Relaxed structures: amorphous Si58Mg33Y9 oxynitride with 20% N

A learned potential made each cell by melting and quenching, and DFT then relaxed it at 0 K.

A cell of the glass, with its volume free (Mg13N12O47Si23Y4), relaxed in r2SCAN+rVV10:
99
Lattice="10.6605 0 0 0 10.6605 0 0 0 10.6605" pbc="T T T"
Si 0.306 0.647 0.043
Si 8.853 6.41 0.097
Mg 7.666 9.923 0.133
Si 4.055 9.08 0.158
N 0.625 9.662 0.19
O 10.254 7.204 0.442
O 3.23 2.492 0.503
O 3.39 5.061 0.475
N 5.707 8.901 0.462
O 7.668 7.425 0.611
O 8.499 2.68 0.869
O 8.518 5.218 1.161
Si 3.465 6.485 1.22
O 0.641 1.427 1.342
O 3.296 9.556 1.571
Si 8.965 3.821 1.866
Si 3.576 2.629 2.098
O 2.108 6.59 2.068
O 8.004 9.792 2.093
Y 6.176 5.109 2.207
O 4.753 6.738 2.175
O 4.925 3.466 2.277
Y 0.986 8.474 2.349
O 10.435 3.903 2.406
Mg 6.365 8.462 2.522
O 3.716 1.153 2.772
Mg 1.178 5.098 2.925
Mg 0.525 2.205 2.995
O 2.333 3.267 2.959
Si 3.814 10.237 2.974
O 7.875 3.719 3.084
Si 8.812 10.42 3.322
O 8.889 1.407 3.427
O 5.249 9.773 3.523
O 10.373 9.985 3.463
O 7.037 6.928 3.835
N 0.233 7.023 3.973
O 2.621 9.644 4.014
Si 8.041 2.555 4.306
O 6.074 4.665 4.654
O 8.013 9.881 4.681
N 6.569 1.974 4.903
Mg 2.385 3.178 4.943
O 1.564 4.859 4.918
O 0.793 1.924 4.991
Mg 9.122 7.234 4.975
Si 1.299 6.429 5.117
Si 6.662 6.137 5.235
O 2.814 7.116 5.193
Mg 0.477 10.553 5.19
Mg 6.098 10.556 5.2
N 9.043 3.266 5.468
O 3.477 0.622 5.594
Si 5.861 3.316 5.599
Si 2.994 9.686 5.705
O 4.219 3.032 5.85
Si 10.154 2.166 6.061
O 5.293 6.487 6.075
Si 8.607 10.018 6.334
N 9.645 0.632 6.382
N 7.888 6.198 6.353
Si 3.931 7.321 6.358
N 4.341 8.955 6.379
N 9.501 8.579 6.56
N 1.552 9.491 6.559
O 0.744 6.659 6.672
Si 3.851 1.674 6.765
O 7.12 9.945 7.001
O 6.347 3.787 7.11
Si 0.419 8.288 7.099
O 2.438 2.106 7.367
Y 8.673 4.389 7.416
O 0.033 2.955 7.472
O 5.022 1.092 7.655
O 3.497 6.542 7.747
Mg 8.163 7.68 7.933
Mg 5.388 9.693 8.053
Y 5.405 5.539 8.306
Si 1.329 2.635 8.457
Mg 1.729 6.137 8.526
O 6.287 7.742 8.743
N 0.77 8.035 8.736
Mg 6.031 2.34 8.764
Mg 1.901 9.868 8.836
O 7.992 2.972 8.975
O 4.582 3.668 9.208
N 1.828 4.039 9.22
O 8.75 5.995 9.199
O 1.149 1.211 9.321
O 3.76 9.845 9.43
O 8.89 8.85 9.519
Si 10.413 8.512 9.99
O 9.42 0.811 10.132
O 6.875 1.001 10.111
Si 8.223 1.901 10.151
Si 3.241 3.78 10.154
Si 6.266 7.49 10.381
O 5.838 5.919 10.467
O 3.381 7.578 10.653

A cell of the glass, with its volume free (Mg13N11O47Si23Y3), relaxed in r2SCAN+rVV10:
97
Lattice="10.4668 0 0 0 10.4668 0 0 0 10.4668" pbc="T T T"
O 5.683 0.142 0.33
Si 7.213 0.781 0.286
O 7.1 7.575 0.264
O 4.166 3.076 0.544
Mg 5.874 3.983 0.482
O 1.842 7.795 0.565
N 8.683 4.668 0.732
Si 5.525 7.426 0.68
Si 0.314 2 1.141
O 1.678 2.826 1.057
O 3.367 0.018 1.246
O 0.602 0.409 1.192
O 9.713 8.019 1.184
O 5.568 5.925 1.412
Si 3.09 3.277 1.727
Si 4.882 10.055 1.687
O 7.794 0.734 1.836
Si 0.697 7.647 1.782
O 5.165 8.454 1.877
O 2.916 4.857 2.14
Mg 8.051 7.563 2.193
O 0.627 6.098 2.347
O 9.87 2.357 2.41
O 6.055 3.823 2.672
Mg 9.375 4.272 2.801
Si 6.083 5.429 2.909
Y 9.96 10.437 3.026
N 5.421 0.359 3.075
O 3.449 2.503 3.106
O 0.934 8.592 3.087
Si 7.051 0.11 3.214
Si 1.762 5.272 3.21
O 7.99 9.216 3.227
Mg 3.129 0.57 3.322
N 7.569 5.982 3.451
O 1.074 4.079 3.959
O 4.886 5.709 4.014
O 1.396 0.731 4.215
O 2.406 6.326 4.312
O 3.562 9.347 4.275
O 7.699 0.916 4.509
Y 5.018 3.243 4.526
O 9.135 4.321 4.812
Mg 1.975 8.286 4.81
Si 7.917 5.356 5.037
O 6.16 8.318 5.043
Si 3.814 6.064 5.223
Si 4.614 8.795 5.343
O 9.837 0.051 5.387
Si 0.886 0.61 5.732
Mg 0.263 3.677 5.676
O 6.74 4.474 5.788
Si 8.324 0.406 5.931
O 5.765 1.862 6.006
O 3.836 4.675 6.058
N 8.434 6.716 6.059
N 3.847 7.483 6.097
Si 7.223 7.99 6.271
O 1.625 9.736 6.4
O 7.889 9.444 6.54
O 3.294 1.67 6.614
O 4.76 9.888 6.662
N 0.712 1.897 6.808
Si 4.76 1.041 6.949
O 0.446 7.658 6.939
O 8.342 1.46 7.143
O 0.262 5.166 7.179
Si 9.711 6.572 7.237
O 6.364 7.635 7.588
Si 2.116 2.018 7.737
Y 6.847 3.076 7.707
Si 1.082 8.941 7.779
Mg 4.534 8.259 7.94
O 2.269 3.616 8.146
Mg 4.073 4.907 8.05
O 5.196 1.496 8.42
Si 1.379 4.965 8.471
O 2.534 8.662 8.639
Mg 9.511 0.816 8.667
N 2.565 6.053 8.744
O 8.691 3.997 8.793
N 9.039 6.676 8.827
O 5.832 4.725 8.913
N 0.121 9.628 8.895
Mg 6.882 6.44 8.974
O 2.413 1.148 9.071
Si 2.819 7.354 9.729
O 0.471 4.895 9.796
Si 9.365 5.296 9.753
Mg 9.028 8.602 9.843
O 8.129 10.356 9.804
N 4.482 7.543 9.876
Mg 4.145 1.362 10.079
O 9.874 2.214 10.219
N 7.104 2.393 10.244
Mg 1.699 10.098 10.241
Si 8.532 3.217 10.307

A cell of the glass, with its volume free (Mg13N12O47Si23Y4), relaxed in r2SCAN+rVV10:
99
Lattice="10.5723 0 0 0 10.5723 0 0 0 10.5723" pbc="T T T"
N 9.873 4.036 0.122
O 1.92 6.355 0.388
O 4.761 2.521 0.64
O 1.996 2.937 0.605
Mg 5.129 4.47 0.654
O 4.601 6.609 0.9
Si 5.642 7.854 1.033
O 2.991 0.012 1.198
Mg 1.534 4.688 1.286
O 7.423 10.565 1.343
Si 3.394 2.761 1.401
O 7.868 2.578 1.496
Si 8.469 6.645 1.456
Si 9.104 3.711 1.63
O 9.84 7.538 1.741
O 7.026 7.466 1.919
O 4.944 8.952 2.036
O 3.569 4.308 2.053
Si 7.495 1.25 2.358
N 8.436 5.159 2.373
Si 2.434 0.438 2.603
O 0.783 0.471 2.59
N 10.249 3.005 2.77
O 3.07 1.994 2.876
Mg 6.73 9.394 2.856
O 0.938 5.26 3.021
O 2.715 7.781 3.012
O 8.753 0.937 3.38
O 6.285 1.012 3.411
Si 3.867 8.814 3.391
Si 10.325 1.413 3.456
Y 0.692 7.344 3.473
Si 0.169 4.171 3.948
Mg 3.274 3.989 4.017
N 3.138 10.24 3.978
Si 8.242 5.353 4.178
O 8.687 6.991 4.219
Mg 5.219 6.346 4.418
O 5.106 8.256 4.35
Mg 4.577 1.209 4.468
O 7.673 9.366 4.526
N 6.686 5.115 4.815
O 3.464 5.788 4.799
O 10.382 8.906 4.783
O 1.464 3.606 4.895
O 4.759 3.128 5.035
N 9.509 4.593 4.985
N 0.178 1.273 5.059
Si 8.867 8.375 5.068
Mg 7.513 0.812 5.189
Mg 1.271 10.125 5.555
Si 6.103 3.773 5.748
O 1.02 6.368 5.699
O 5.639 0.166 5.944
O 7.282 2.662 5.912
Mg 6.245 8.821 5.857
Si 0.982 2.396 5.951
Si 2.589 6.451 5.983
O 2.383 1.609 6.395
O 2.904 8.024 6.401
N 8.481 8.24 6.708
Mg 10.372 5.181 6.788
O 8.563 0.43 6.893
Mg 8.793 2.381 7.208
O 0.156 3.089 7.19
O 3.165 5.747 7.319
O 5.405 7.727 7.301
Si 5.244 0.233 7.527
N 5.616 4.284 7.461
Si 9.156 9.614 7.462
O 0.262 9.909 7.494
Si 3.894 8.219 7.744
O 3.913 9.867 7.769
O 4.592 1.639 7.949
Si 2.978 1.846 7.934
Si 4.023 4.612 8.071
O 2.901 3.443 8.162
O 8.326 4.738 8.207
O 6.428 10.23 8.403
O 7.423 2.444 8.727
Si 6.861 3.961 8.661
O 10.517 5.845 8.684
Y 7.258 7.598 8.673
Si 0.611 0.122 8.968
N 2.005 1.039 8.987
O 8.856 9.238 9.052
N 3.307 7.917 9.289
O 9.963 1.135 9.385
O 3.973 5.187 9.621
Si 9.278 5.174 9.558
Y 7.781 0.577 9.808
Mg 0.685 2.641 9.798
O 6.565 4.683 10.039
O 0.923 9.526 10.033
Mg 2.925 9.917 10.01
Y 0.172 7.574 10.172
O 6.117 8.434 10.235
N 8.578 6.532 10.328
Si 3.373 6.594 10.277

A cell of the glass, with its volume free (Mg13N12O47Si23Y4), relaxed in r2SCAN+rVV10:
99
Lattice="10.6753 0 0 0 10.6753 0 0 0 10.6753" pbc="T T T"
O 7.707 3.292 0.011
Si 7.215 7.21 0.226
O 7.512 8.883 0.201
N 8.618 6.243 0.252
O 5.159 10.161 0.532
N 4.364 5.219 0.855
Si 2.756 4.839 1.246
Mg 0.045 6.279 1.388
Si 1.749 0.534 1.585
Mg 8.439 4.251 1.612
O 5.634 1.907 1.679
N 6.399 7.166 1.722
Si 4.942 0.416 1.825
O 2.118 6.419 1.766
O 10.427 4.32 1.905
O 3.313 0.787 2.034
O 1.186 9.73 2.015
Si 5.437 5.801 2.059
O 0.856 1.705 2.248
O 6.364 4.429 2.28
Mg 8.029 8.599 2.325
N 2.406 3.885 2.645
Si 0.779 3.319 2.655
O 9.277 10.161 2.675
N 9.892 7.661 2.78
Si 6.441 2.846 2.87
Si 10.562 9.226 2.917
N 8.062 2.689 3.133
O 5.418 10.234 3.101
Mg 5.483 8.248 3.382
O 4.734 6.363 3.487
Mg 3.511 2.394 3.588
Mg 8.879 1.012 3.776
O 8.41 5.59 3.924
Y 2.581 6.089 3.918
O 5.387 2.612 4.075
Si 9.599 6.652 4.121
O 0.219 3.092 4.169
O 7.294 8.211 4.285
O 0.372 6.046 4.477
O 0.429 9.399 4.452
Mg 8.639 3.805 4.734
O 7.493 0.194 4.91
O 3.508 0.899 4.881
Mg 5.513 0.795 4.973
O 2.393 7.726 5.442
Si 7.117 9.382 5.394
O 2.335 4.797 5.578
Mg 7.16 6.082 5.587
O 9.754 1.393 5.671
Si 0.215 2.542 5.717
Si 1.299 8.883 5.684
O 5.526 9.418 5.71
O 9.148 7.01 5.818
Si 2.797 0.892 6.312
O 7.523 4.272 6.33
N 1.76 2.261 6.378
O 10.206 3.88 6.361
N 1.953 10.123 6.602
O 4.209 3.311 6.684
Si 2.713 3.689 6.688
Y 0.656 5.821 6.652
O 8.212 9.288 6.685
Mg 8.192 0.915 6.815
O 6.245 1.394 6.846
O 5.981 6.887 6.957
Si 9.272 8.103 7.061
N 0.281 8.385 7.071
Mg 5.992 3.386 7.252
O 3.859 0.62 7.545
Y 4.332 8.781 7.466
Mg 8.835 3.951 7.806
O 2.01 4.515 7.942
Si 1.195 9.557 8.056
Si 5.37 0.92 8.174
O 8.46 2.102 8.419
Si 5.563 6.263 8.413
O 3.997 6.791 8.539
O 8.929 7.409 8.461
O 5.91 4.733 8.684
N 5.844 10.019 8.665
O 0.196 10.665 8.694
N 10.273 5.099 8.782
O 2.352 8.88 8.937
O 0.789 2.595 9.059
O 5.366 2.159 9.167
Si 1.004 4.199 9.25
Si 9.692 6.474 9.626
O 6.261 7.117 9.607
Si 0.405 1.213 9.771
Si 8.276 1.93 10.046
Y 2.575 7.041 10.223
Si 6.487 10.036 10.216
O 0.345 7.22 10.258
Mg 5.684 3.657 10.361
O 7.398 0.659 10.468
N 1.842 4.75 10.539
O 9.76 1.5 10.635
O 1.656 0.694 10.665

A cell of the glass, with its volume free (Mg13N11O45Si22Y3), relaxed in r2SCAN+rVV10:
94
Lattice="10.5006 0 0 0 10.5006 0 0 0 10.5006" pbc="T T T"
N 6.683 9.618 0.049
Si 8.16 10.256 0.411
O 10.205 4.529 0.518
Si 5.141 9.665 0.706
N 3.536 3.3 0.815
O 1.092 1.422 0.97
O 4.717 8.021 1.146
Mg 3.22 1.218 1.155
N 9.457 9.61 1.371
O 4.351 5.632 1.601
O 7.924 0.984 1.675
N 4.745 0.125 2.017
Si 10.097 4.554 2.136
Si 4.224 4.054 2.164
Mg 9.943 7.868 2.308
Mg 7.371 2.697 2.413
Si 4.356 7.036 2.401
Si 0.941 1.905 2.517
O 8.597 4.192 2.534
O 5.637 3.397 2.567
O 0.83 3.576 2.57
Si 9.017 0.118 2.674
O 0.004 5.955 2.863
O 2.823 7.292 2.895
O 2.385 1.576 3.125
O 8.123 7.288 3.087
N 10.057 1.323 3.407
O 0.789 8.858 3.529
O 3.525 4.224 3.644
O 5.338 6.946 3.649
Si 4.791 10.279 3.597
Si 2.238 8.385 4.016
Si 7.468 8.386 4.069
O 6.04 9.328 4.097
N 8.479 9.753 4.057
O 3.397 9.558 4.196
Y 1.701 5.293 4.35
O 7.631 2.244 4.361
Mg 5.335 3.309 4.545
Y 8.545 5.433 4.496
O 4.916 1.091 4.628
Si 9.281 2.232 4.796
Mg 2.892 1.096 4.872
O 6.402 4.925 4.937
Mg 10.342 9.982 4.941
N 9.921 3.72 5.114
Si 5.711 6.379 5.17
O 2.114 7.43 5.304
Y 7.025 0.432 5.527
N 7.146 7.398 5.531
O 1.392 0.256 5.7
O 10.284 6.261 5.857
O 9.174 1.094 6.012
O 2.113 4.239 6.239
O 4.502 6.464 6.159
O 10.088 9.002 6.61
O 4.751 3.329 6.652
Mg 0.158 4.429 6.799
O 2.854 1.765 6.867
Mg 3.087 7.466 6.997
Si 10.258 7.453 6.974
Si 1.836 0.482 7.223
Si 3.121 3.371 7.157
Si 7.377 7.762 7.226
O 6.529 1.426 7.402
O 7.123 9.363 7.377
O 2.803 9.72 7.619
Mg 9.464 0.126 7.72
Si 5.928 2.855 7.749
O 8.825 7.19 7.76
O 6.923 4.137 7.861
O 1.047 7.182 7.981
O 6.43 6.797 8.161
O 0.742 0.77 8.341
O 10.317 4.718 8.635
N 2.976 3.781 8.738
O 3.782 7.795 8.802
Mg 6.06 10.43 8.781
Si 6.643 5.378 8.895
O 5.342 2.554 9.247
Si 3.078 9.223 9.217
O 8.909 0.293 9.571
O 5.228 5.05 9.693
Si 1.13 7.354 9.685
Si 4.225 3.609 9.823
Si 9.527 5.461 9.811
O 7.913 5.397 9.909
N 4.148 10.292 9.94
Mg 1.516 4.231 10.035
N 1.607 8.914 10.031
Mg 3.989 6.555 10.235
O 10.084 6.963 10.204
Mg 0.342 0.014 10.322
O 2.052 6.141 10.263

A cell of the glass, with its volume free (Mg13N12O47Si23Y4), relaxed in r2SCAN+rVV10:
99
Lattice="10.7934 0 0 0 10.7934 0 0 0 10.7934" pbc="T T T"
N 0.761 4.224 0.104
Si 2.144 5.091 0.247
O 4.455 2.241 0.402
O 1.928 6.606 0.702
O 7.837 8.23 0.768
O 1.09 1.499 0.864
Si 0.126 2.804 0.856
Mg 3.268 7.954 0.919
O 5.42 9.254 0.912
O 3.313 4.425 1.161
O 2.252 9.658 1.296
O 7.5 3.149 1.432
Y 3.99 0.176 1.465
O 6.611 5.694 1.464
O 10.431 8.171 1.524
Si 4.064 3.12 1.719
Si 8.899 8.474 1.924
Mg 6.191 7.64 2.05
O 10.222 3.313 2.347
Si 6.787 4.308 2.289
O 4.309 7.113 2.314
O 3.482 1.992 2.716
O 5.338 3.61 2.672
Mg 1.104 8.854 2.69
O 9.078 9.862 2.852
O 8.179 7.455 3.049
O 4.714 10.498 3.541
Si 9.513 4.126 3.572
N 7.728 4.377 3.713
Si 3.508 6.883 3.719
O 1.973 7.448 3.651
N 10.177 5.655 3.92
Mg 4.936 1.804 4.012
Si 9.099 6.868 4.304
N 3.303 5.35 4.387
Si 9.548 9.824 4.418
O 0.377 10.262 4.514
Mg 1.307 5.485 4.552
O 4.453 7.87 4.67
Si 4.532 9.5 4.831
O 9.732 3.183 4.923
O 9.74 8.271 4.854
Si 7.233 4.95 5.308
O 2.944 9.827 5.282
O 8.527 10.705 5.324
O 7.986 6.455 5.431
N 6.3 1.417 5.511
O 4.336 3.039 5.569
Si 4.202 4.707 5.614
Si 1.47 10.216 5.779
Mg 8.294 2.104 5.855
N 5.717 5.381 5.857
N 5.891 9.465 5.863
O 1.073 4.016 5.997
Si 6.937 10.733 6.125
Si 10.33 3.699 6.447
O 7.814 3.914 6.411
O 1.438 0.816 6.599
Si 5.116 1.99 6.625
O 3.956 0.866 6.945
Y 6.12 7.468 6.908
O 1.053 9.091 6.905
O 9.853 2.33 7.235
O 3.483 4.818 7.151
N 7.427 0.267 7.698
N 10.224 4.948 7.675
O 3.963 7.254 7.694
O 9.682 7.85 7.655
Si 2.563 1.044 7.798
Mg 1.708 4.211 7.849
O 7.707 6.187 8.001
Mg 6.789 4.235 8.076
Si 9.335 6.31 8.112
N 5.636 2.441 8.173
Si 0.117 8.739 8.233
Si 3.955 5.805 8.394
Mg 2.797 8.7 8.429
O 2.483 2.505 8.484
Si 6.366 0.973 8.864
Y 9.27 0.957 8.854
O 2.397 10.664 8.905
O 5.335 5.315 9.063
O 1.118 7.867 9.142
O 6.318 8.183 9.205
O 10.511 10 9.182
O 2.786 5.204 9.435
O 5.242 10.662 9.432
Mg 4.161 3.054 9.451
Mg 9.903 4.306 9.674
O 7.779 4.145 9.824
O 9.508 6.338 9.795
O 3.853 8.475 9.979
N 7.36 1.358 10.116
Si 5.326 9.145 10.053
Y 7.246 6.414 10.229
N 9.644 2.473 10.575
Mg 1.25 10.668 10.581
Si 7.981 2.747 10.737
Mg 0.228 7.132 10.769
